Relaxed structures from a DFT study of these cases:
- H2 adsorbed on TiN(111), with a full layer of O in the places of the next N, and H on one O in three, carrying the product of O-H* + RuO4 → O* and (RuO4·H)*
- the reaction RuO3(OH)* + H2 → RuHO2(OH)2* on TiN(111), with a full layer of O in the places of the next N, and H on one O in three, carrying the product of O-H* + RuO4 → O* and (RuO4·H)*
- the reaction RuO3(OH)* + H2 → RuHO3* + H2O on TiN(111), with a full layer of O in the places of the next N, and H on one O in three, carrying the product of O-H* + RuO4 → O* and (RuO4·H)*
- the reaction RuO3(OH)* + H2 → (RuO3(OH)·H2)* (with its H-H bond parted) on TiN(111), with a full layer of O in the places of the next N, and H on one O in three, carrying the product of O-H* + RuO4 → O* and (RuO4·H)*

They can include metastable forms and reference structures, such as a clean host or a free molecule. Learned potentials proposed many of the starting structures, and made any amorphous part.

A slab (H6N36O28RuTi48, net moment 1.2 μB), relaxed in r2SCAN+rVV10 with the first 48 atoms held:
119
Lattice="10.3475 0 0 -5.1737 8.9612 0 0 0 30" pbc="T T F"
O 1.725 0 6
O 6.898 0 6
O -0.862 1.494 6
O 4.312 1.494 6
O 1.725 2.987 6
O 6.898 2.987 6
O -0.862 4.481 6
O 4.312 4.481 6
O -3.449 5.974 6
O 1.725 5.974 6
O -0.862 7.468 6
O 4.312 7.468 6
Ti 3.449 0 6.95
Ti 8.623 0 6.95
Ti 0.862 1.494 6.95
Ti 6.036 1.494 6.95
Ti -1.725 2.987 6.95
Ti 3.449 2.987 6.95
Ti 0.862 4.481 6.95
Ti 6.036 4.481 6.95
Ti -1.725 5.974 6.95
Ti 3.449 5.974 6.95
Ti -4.312 7.468 6.95
Ti 0.862 7.468 6.95
N 0 0 8.17
N 5.174 0 8.17
N 2.587 1.494 8.17
N 7.761 1.494 8.17
N 0 2.987 8.17
N 5.174 2.987 8.17
N -2.587 4.481 8.17
N 2.587 4.481 8.17
N 0 5.974 8.17
N 5.174 5.974 8.17
N -2.587 7.468 8.17
N 2.587 7.468 8.17
Ti 1.725 0 9.389
Ti 6.898 0 9.389
Ti -0.862 1.494 9.389
Ti 4.312 1.494 9.389
Ti 1.725 2.987 9.389
Ti 6.898 2.987 9.389
Ti -0.862 4.481 9.389
Ti 4.312 4.481 9.389
Ti -3.449 5.974 9.389
Ti 1.725 5.974 9.389
Ti -0.862 7.468 9.389
Ti 4.312 7.468 9.389
N 8.633 0 10.614
N 0.855 1.488 10.613
N 6.037 1.494 10.612
N -1.716 2.972 10.6
N 3.455 3.002 10.597
N 0.863 4.481 10.612
N 6.035 4.486 10.614
N -1.73 5.981 10.613
N 3.461 5.979 10.61
N -4.311 7.468 10.609
N 0.849 7.47 10.595
N -1.734 8.957 10.615
Ti 2.6 1.532 11.769
Ti 7.774 1.483 11.818
Ti 0.001 2.981 11.836
Ti 5.168 2.997 11.828
Ti -2.56 4.449 11.774
Ti 2.61 4.499 11.812
Ti -0.01 5.991 11.823
Ti 2.55 7.466 11.768
Ti -0.015 8.951 11.818
Ti 5.203 6.012 11.883
Ti -2.636 7.464 11.878
Ti -5.145 8.922 11.884
N 1.751 0.05 13.026
N 4.321 1.497 13.046
N 4.313 4.481 13.05
N 6.922 5.931 13.027
N 4.252 7.47 13.016
N -0.856 1.491 13.066
N 1.731 2.995 13.053
N 6.906 2.979 13.058
N -0.864 4.472 13.055
N 1.718 5.976 13.054
N -0.865 7.469 13.051
N 1.72 8.958 13.056
Ti 3.414 0.038 14.182
Ti 6.05 4.536 14.233
Ti -1.759 5.937 14.187
Ti 3.482 6.007 14.205
Ti 3.511 8.919 14.24
Ti 0.864 1.397 14.292
Ti 3.43 2.985 14.278
Ti 8.617 2.984 14.333
Ti 0.849 4.475 14.342
Ti 0.865 7.467 14.321
Ti 6.03 1.5 14.389
O 5.178 -0.001 15.222
O 2.589 1.502 15.232
O 7.742 1.494 15.221
O 0.006 3 15.217
O 5.164 2.968 15.212
O 7.76 4.474 15.241
O 0.003 5.982 15.222
O 2.578 7.466 15.243
O -0.021 0.07 15.346
O 2.578 4.474 15.258
O 5.14 5.88 15.361
O -2.542 7.494 15.438
H -2.085 7.404 16.292
Ti 5.765 7.407 16.352
H 3.022 4.309 16.976
H 3.315 7.482 17.065
O 4.186 7.418 17.486
H 6.946 3.981 17.647
O -3.654 6.882 17.735
Ru 5.145 5.585 17.846
H 3.859 3.411 17.938
O 3.454 4.288 17.862
O 6.066 3.949 18.047
H 5.027 5.855 19.371

A slab (H6N36O28RuTi48), relaxed in r2SCAN+rVV10 with the first 48 atoms held:
119
Lattice="10.3475 0 0 -5.1737 8.9612 0 0 0 30" pbc="T T F"
O 1.725 0 6
O 6.898 0 6
O -0.862 1.494 6
O 4.312 1.494 6
O 1.725 2.987 6
O 6.898 2.987 6
O -0.862 4.481 6
O 4.312 4.481 6
O -3.449 5.974 6
O 1.725 5.974 6
O -0.862 7.468 6
O 4.312 7.468 6
Ti 3.449 0 6.95
Ti 8.623 0 6.95
Ti 0.862 1.494 6.95
Ti 6.036 1.494 6.95
Ti -1.725 2.987 6.95
Ti 3.449 2.987 6.95
Ti 0.862 4.481 6.95
Ti 6.036 4.481 6.95
Ti -1.725 5.974 6.95
Ti 3.449 5.974 6.95
Ti -4.312 7.468 6.95
Ti 0.862 7.468 6.95
N 0 0 8.17
N 5.174 0 8.17
N 2.587 1.494 8.17
N 7.761 1.494 8.17
N 0 2.987 8.17
N 5.174 2.987 8.17
N -2.587 4.481 8.17
N 2.587 4.481 8.17
N 0 5.974 8.17
N 5.174 5.974 8.17
N -2.587 7.468 8.17
N 2.587 7.468 8.17
Ti 1.725 0 9.389
Ti 6.898 0 9.389
Ti -0.862 1.494 9.389
Ti 4.312 1.494 9.389
Ti 1.725 2.987 9.389
Ti 6.898 2.987 9.389
Ti -0.862 4.481 9.389
Ti 4.312 4.481 9.389
Ti -3.449 5.974 9.389
Ti 1.725 5.974 9.389
Ti -0.862 7.468 9.389
Ti 4.312 7.468 9.389
N 0.859 1.488 10.615
N 6.035 1.498 10.614
N 3.455 3.004 10.599
N 8.629 2.971 10.599
N 0.862 4.477 10.614
N 6.032 4.487 10.615
N -1.73 5.978 10.614
N 3.458 5.978 10.615
N -4.306 7.468 10.608
N 0.851 7.468 10.595
N -1.73 8.959 10.614
N 3.459 8.959 10.614
Ti 2.606 1.53 11.768
Ti 7.781 1.474 11.831
Ti -0.009 2.97 11.836
Ti 5.165 3.007 11.837
Ti -2.567 4.445 11.769
Ti 2.606 4.502 11.832
Ti -0.006 5.989 11.823
Ti 2.548 7.469 11.773
Ti -0.005 8.948 11.821
Ti 5.2 6.02 11.883
Ti -2.626 7.469 11.889
Ti -5.148 8.917 11.882
N 1.748 0.051 13.023
N 6.922 5.924 13.023
N -0.879 7.468 13.049
N 4.251 7.468 13.015
N -0.855 1.502 13.055
N 4.313 1.502 13.056
N 1.738 2.994 13.06
N 6.911 2.981 13.06
N -0.86 4.472 13.056
N 4.319 4.472 13.055
N 1.718 5.979 13.062
N 1.717 8.958 13.062
Ti 3.412 0.038 14.19
Ti 8.685 0.006 14.187
Ti 0.876 1.432 14.244
Ti 6.05 4.544 14.246
Ti -1.762 5.937 14.191
Ti 3.511 5.97 14.187
Ti 3.438 2.989 14.348
Ti 8.611 2.988 14.346
Ti 0.78 7.468 14.252
Ti 6.032 1.489 14.365
Ti 0.857 4.486 14.365
O 5.169 0.003 15.233
O 2.591 1.5 15.239
O 7.751 1.491 15.227
O 0 3.004 15.22
O 5.174 2.97 15.22
O -2.584 4.475 15.239
O 2.576 4.483 15.227
O -0.005 5.972 15.233
O -0.003 0.05 15.357
O 5.17 5.925 15.359
O -2.574 7.467 15.43
O 2.581 7.469 15.354
H -2.134 7.47 16.296
H 2.751 7.471 16.32
Ti 5.667 7.471 16.288
O 4.148 7.473 17.462
O -3.689 7.488 17.779
Ru 5.111 7.531 19.054
H 1.336 0.405 19.175
H 6.532 5.728 19.311
O 0.53 0.198 19.684
O 5.722 5.96 19.802
H 3.51 7.542 19.798
H 4.016 7.582 20.447

A slab (H6N36O28RuTi48), relaxed in r2SCAN+rVV10 with the first 48 atoms held:
119
Lattice="10.3475 0 0 -5.1737 8.9612 0 0 0 30" pbc="T T F"
O 1.725 0 6
O 6.898 0 6
O -0.862 1.494 6
O 4.312 1.494 6
O 1.725 2.987 6
O 6.898 2.987 6
O -0.862 4.481 6
O 4.312 4.481 6
O -3.449 5.974 6
O 1.725 5.974 6
O -0.862 7.468 6
O 4.312 7.468 6
Ti 3.449 0 6.95
Ti 8.623 0 6.95
Ti 0.862 1.494 6.95
Ti 6.036 1.494 6.95
Ti -1.725 2.987 6.95
Ti 3.449 2.987 6.95
Ti 0.862 4.481 6.95
Ti 6.036 4.481 6.95
Ti -1.725 5.974 6.95
Ti 3.449 5.974 6.95
Ti -4.312 7.468 6.95
Ti 0.862 7.468 6.95
N 0 0 8.17
N 5.174 0 8.17
N 2.587 1.494 8.17
N 7.761 1.494 8.17
N 0 2.987 8.17
N 5.174 2.987 8.17
N -2.587 4.481 8.17
N 2.587 4.481 8.17
N 0 5.974 8.17
N 5.174 5.974 8.17
N -2.587 7.468 8.17
N 2.587 7.468 8.17
Ti 1.725 0 9.389
Ti 6.898 0 9.389
Ti -0.862 1.494 9.389
Ti 4.312 1.494 9.389
Ti 1.725 2.987 9.389
Ti 6.898 2.987 9.389
Ti -0.862 4.481 9.389
Ti 4.312 4.481 9.389
Ti -3.449 5.974 9.389
Ti 1.725 5.974 9.389
Ti -0.862 7.468 9.389
Ti 4.312 7.468 9.389
N 0.859 1.488 10.615
N 6.035 1.498 10.614
N 3.455 3.004 10.599
N 8.629 2.971 10.599
N 0.862 4.477 10.614
N 6.032 4.487 10.615
N -1.73 5.978 10.613
N 3.459 5.978 10.614
N -4.305 7.468 10.608
N 0.851 7.468 10.595
N -1.73 8.958 10.614
N 3.459 8.959 10.614
Ti 2.605 1.53 11.767
Ti 7.78 1.474 11.832
Ti -0.009 2.97 11.836
Ti 5.165 3.006 11.836
Ti -2.567 4.446 11.768
Ti 2.606 4.503 11.831
Ti -0.006 5.989 11.824
Ti 2.548 7.469 11.772
Ti -0.006 8.947 11.821
Ti 5.2 6.02 11.882
Ti -2.626 7.468 11.889
Ti -5.148 8.917 11.882
N 1.748 0.051 13.023
N 6.922 5.924 13.024
N -0.88 7.468 13.05
N 4.251 7.468 13.015
N -0.854 1.502 13.055
N 4.313 1.502 13.055
N 1.738 2.994 13.06
N 6.911 2.98 13.06
N -0.861 4.473 13.056
N 4.318 4.472 13.054
N 1.717 5.978 13.062
N 1.717 8.957 13.062
Ti 3.413 0.039 14.19
Ti 8.688 0.005 14.189
Ti 0.875 1.429 14.25
Ti 6.051 4.542 14.244
Ti -1.761 5.935 14.192
Ti 3.51 5.969 14.185
Ti 3.437 2.988 14.348
Ti 8.611 2.988 14.343
Ti 0.781 7.468 14.251
Ti 6.033 1.488 14.367
Ti 0.857 4.485 14.367
O 5.17 0.003 15.233
O 2.591 1.5 15.235
O 7.75 1.49 15.228
O 0.001 3.005 15.219
O 5.174 2.969 15.218
O -2.584 4.475 15.24
O 2.576 4.483 15.226
O -0.004 5.972 15.233
O -0.003 0.052 15.357
O 5.166 5.919 15.358
O -2.575 7.47 15.44
O 2.581 7.467 15.353
H -2.13 7.478 16.303
H 2.756 7.468 16.318
Ti 5.686 7.459 16.278
O 4.147 7.483 17.452
O -3.722 7.406 17.788
Ru 5.072 7.514 19.055
H 6.492 5.734 19.303
O 0.498 0.188 19.698
O 5.665 5.922 19.786
H 3.473 7.647 19.75
H -0.102 0.572 20.352
H 3.945 7.394 20.391

A slab (H4N36O28RuTi48), relaxed in r2SCAN+rVV10 with the first 48 atoms held:
117
Lattice="10.3475 0 0 -5.1737 8.9612 0 0 0 30" pbc="T T F"
O 1.725 0 6
O 6.898 0 6
O -0.862 1.494 6
O 4.312 1.494 6
O 1.725 2.987 6
O 6.898 2.987 6
O -0.862 4.481 6
O 4.312 4.481 6
O -3.449 5.974 6
O 1.725 5.974 6
O -0.862 7.468 6
O 4.312 7.468 6
Ti 3.449 0 6.95
Ti 8.623 0 6.95
Ti 0.862 1.494 6.95
Ti 6.036 1.494 6.95
Ti -1.725 2.987 6.95
Ti 3.449 2.987 6.95
Ti 0.862 4.481 6.95
Ti 6.036 4.481 6.95
Ti -1.725 5.974 6.95
Ti 3.449 5.974 6.95
Ti -4.312 7.468 6.95
Ti 0.862 7.468 6.95
N 0 0 8.17
N 5.174 0 8.17
N 2.587 1.494 8.17
N 7.761 1.494 8.17
N 0 2.987 8.17
N 5.174 2.987 8.17
N -2.587 4.481 8.17
N 2.587 4.481 8.17
N 0 5.974 8.17
N 5.174 5.974 8.17
N -2.587 7.468 8.17
N 2.587 7.468 8.17
Ti 1.725 0 9.389
Ti 6.898 0 9.389
Ti -0.862 1.494 9.389
Ti 4.312 1.494 9.389
Ti 1.725 2.987 9.389
Ti 6.898 2.987 9.389
Ti -0.862 4.481 9.389
Ti 4.312 4.481 9.389
Ti -3.449 5.974 9.389
Ti 1.725 5.974 9.389
Ti -0.862 7.468 9.389
Ti 4.312 7.468 9.389
N 0.859 1.488 10.615
N 6.035 1.498 10.614
N 3.456 3.004 10.599
N 8.629 2.971 10.599
N 0.862 4.477 10.614
N 6.032 4.487 10.615
N -1.73 5.978 10.613
N 3.458 5.977 10.615
N -4.306 7.468 10.608
N 0.851 7.468 10.594
N -1.73 8.959 10.614
N 3.459 8.959 10.614
Ti 2.606 1.53 11.768
Ti 7.781 1.474 11.831
Ti -0.009 2.969 11.836
Ti 5.165 3.008 11.837
Ti -2.567 4.445 11.769
Ti 2.606 4.502 11.833
Ti -0.006 5.989 11.822
Ti 2.547 7.469 11.773
Ti -0.005 8.948 11.821
Ti 5.199 6.021 11.883
Ti -2.626 7.469 11.888
Ti -5.148 8.916 11.882
N 1.748 0.05 13.022
N 6.923 5.923 13.022
N -0.879 7.468 13.048
N 4.25 7.468 13.015
N -0.855 1.502 13.055
N 4.313 1.503 13.056
N 1.738 2.994 13.06
N 6.911 2.981 13.061
N -0.86 4.472 13.056
N 4.319 4.473 13.057
N 1.718 5.979 13.062
N 1.717 8.958 13.062
Ti 3.411 0.036 14.191
Ti 8.684 0.006 14.186
Ti 0.878 1.433 14.241
Ti 6.05 4.548 14.248
Ti -1.762 5.938 14.192
Ti 3.513 5.97 14.19
Ti 3.439 2.989 14.35
Ti 8.612 2.988 14.348
Ti 0.778 7.468 14.251
Ti 6.032 1.49 14.365
Ti 0.857 4.486 14.364
O 5.169 0.003 15.232
O 2.591 1.499 15.239
O 7.751 1.491 15.227
O 0.001 3.002 15.22
O 5.174 2.972 15.22
O -2.583 4.475 15.239
O 2.577 4.483 15.228
O -0.004 5.972 15.232
O 0 0.042 15.354
O 5.176 5.936 15.356
O -2.569 7.464 15.426
O 2.577 7.469 15.354
H -2.124 7.476 16.29
H 2.724 7.471 16.321
Ti 5.653 7.479 16.308
O 4.146 7.466 17.479
O -3.6 7.548 17.757
Ru 5.216 7.68 18.978
H 1.293 0.704 19.096
O 0.475 0.41 19.535
H 6.639 5.915 19.553
O 5.791 6.219 19.925

A slab (H6N36O28RuTi48), relaxed in r2SCAN+rVV10 with the first 48 atoms held:
119
Lattice="10.3475 0 0 -5.1737 8.9612 0 0 0 30" pbc="T T F"
O 1.725 0 6
O 6.898 0 6
O -0.862 1.494 6
O 4.312 1.494 6
O 1.725 2.987 6
O 6.898 2.987 6
O -0.862 4.481 6
O 4.312 4.481 6
O -3.449 5.974 6
O 1.725 5.974 6
O -0.862 7.468 6
O 4.312 7.468 6
Ti 3.449 0 6.95
Ti 8.623 0 6.95
Ti 0.862 1.494 6.95
Ti 6.036 1.494 6.95
Ti -1.725 2.987 6.95
Ti 3.449 2.987 6.95
Ti 0.862 4.481 6.95
Ti 6.036 4.481 6.95
Ti -1.725 5.974 6.95
Ti 3.449 5.974 6.95
Ti -4.312 7.468 6.95
Ti 0.862 7.468 6.95
N 0 0 8.17
N 5.174 0 8.17
N 2.587 1.494 8.17
N 7.761 1.494 8.17
N 0 2.987 8.17
N 5.174 2.987 8.17
N -2.587 4.481 8.17
N 2.587 4.481 8.17
N 0 5.974 8.17
N 5.174 5.974 8.17
N -2.587 7.468 8.17
N 2.587 7.468 8.17
Ti 1.725 0 9.389
Ti 6.898 0 9.389
Ti -0.862 1.494 9.389
Ti 4.312 1.494 9.389
Ti 1.725 2.987 9.389
Ti 6.898 2.987 9.389
Ti -0.862 4.481 9.389
Ti 4.312 4.481 9.389
Ti -3.449 5.974 9.389
Ti 1.725 5.974 9.389
Ti -0.862 7.468 9.389
Ti 4.312 7.468 9.389
N 8.632 0 10.615
N 0.855 1.488 10.613
N 6.037 1.497 10.612
N -1.717 2.974 10.602
N 3.457 3.003 10.594
N 0.864 4.481 10.611
N 6.036 4.488 10.618
N -1.731 5.978 10.616
N 3.462 5.98 10.612
N -4.309 7.463 10.614
N 0.849 7.469 10.593
N -1.734 8.954 10.612
Ti 2.608 1.528 11.769
Ti 7.774 1.482 11.822
Ti 0.001 2.983 11.837
Ti 5.168 3.002 11.833
Ti -2.567 4.449 11.79
Ti 2.61 4.499 11.814
Ti -0.01 5.988 11.822
Ti 2.548 7.465 11.773
Ti -0.015 8.952 11.816
Ti 5.204 6.011 11.899
Ti -2.633 7.459 11.887
Ti -5.148 8.92 11.877
N 1.759 0.048 13.022
N 4.328 1.499 13.04
N 1.727 2.988 13.045
N 1.714 5.969 13.049
N 4.247 7.465 13.02
N -0.858 1.485 13.067
N 6.905 2.987 13.065
N -0.867 4.47 13.057
N 4.313 4.482 13.054
N -3.432 5.948 13.061
N -0.865 7.466 13.051
N 1.727 8.954 13.055
Ti 3.438 0.058 14.181
Ti 3.424 2.982 14.237
Ti 6.045 4.521 14.238
Ti -1.736 5.926 14.187
Ti 3.457 5.995 14.204
Ti 0.876 1.398 14.269
Ti 6.041 1.492 14.347
Ti 8.627 2.966 14.345
Ti 0.85 4.472 14.327
Ti 0.853 7.475 14.286
Ti 3.514 8.91 14.251
O 5.183 0 15.227
O 2.592 1.498 15.231
O 7.752 1.485 15.225
O 0.01 2.988 15.219
O 5.175 2.964 15.244
O 0.018 5.979 15.242
O 0.018 -0.001 15.288
O 2.563 4.459 15.264
O 7.767 4.467 15.255
O 2.576 7.468 15.266
O 5.045 5.874 15.469
O -2.423 7.526 15.534
H -1.807 7.45 16.28
Ti 5.952 7.469 16.318
H 3.31 3.901 16.864
H 7.139 5.183 16.918
H 2.489 6.954 16.87
H 4.714 3.349 16.963
O 6.757 5.905 17.445
O 4.075 3.885 17.478
H 2.02 5.612 17.459
Ru 4.709 5.915 17.509
O 2.618 6.348 17.647
O 5.241 7.798 17.858
